Relaxed surfaces of AlAs (P63mc)

Miller indices refer to the conventional cell with roughly a = 4.0 Å, c = 6.6 Å. A slab's termination, or an adsorbate's site, needn't be the most stable one. Unless it was free, the lattice is the bulk crystal's, which may come from another functional.

A (10-10) slab (6 Al and 6 As atoms), relaxed in r2SCAN:
12
Lattice="4.0068 0 0 0 6.5856 0 0 0 22.0167" pbc="T T F"
As 2.003 2.531 6.739
Al 2.003 0.316 7.506
Al 0 3.139 8.021
As 0 5.667 8.111
As 0 2.399 10.4
Al 0 6.51 10.468
Al 2.003 3.217 11.548
As 2.003 5.691 11.617
As 2.003 2.374 13.906
Al 2.003 6.432 13.995
Al 0 3.608 14.511
As 0 5.824 15.277

A (10-10) slab with CO added as an adsorbate (12 Al, 12 As, 1 C and 1 O atoms), relaxed in r2SCAN with the first 12 atoms held:
26
Lattice="4.0068 6.5856 0 -4.0068 6.5856 0 0 0 22.0167" pbc="T T F"
As -2.003 9.117 5.489
As 2.003 9.117 5.489
Al -2.003 6.901 6.256
Al 2.003 6.901 6.256
Al 0 3.139 6.771
Al 0 9.725 6.771
As 0 5.667 6.861
As 0 12.253 6.861
As 0 2.399 9.15
Al 0 6.51 9.218
As 0 8.984 9.15
Al 0 13.095 9.218
Al -2.006 9.805 10.295
Al 2.006 9.805 10.296
As -2.001 5.692 10.373
As 2.001 5.692 10.372
As -1.999 8.957 12.64
As 1.996 8.957 12.64
Al -1.984 6.431 12.75
Al 1.983 6.431 12.75
Al -0.002 10.186 13.258
Al -0.003 3.515 13.456
As -0.001 12.41 14.02
As -0.001 5.83 14.054
C 0.013 2.754 15.402
O 0.033 2.496 16.498
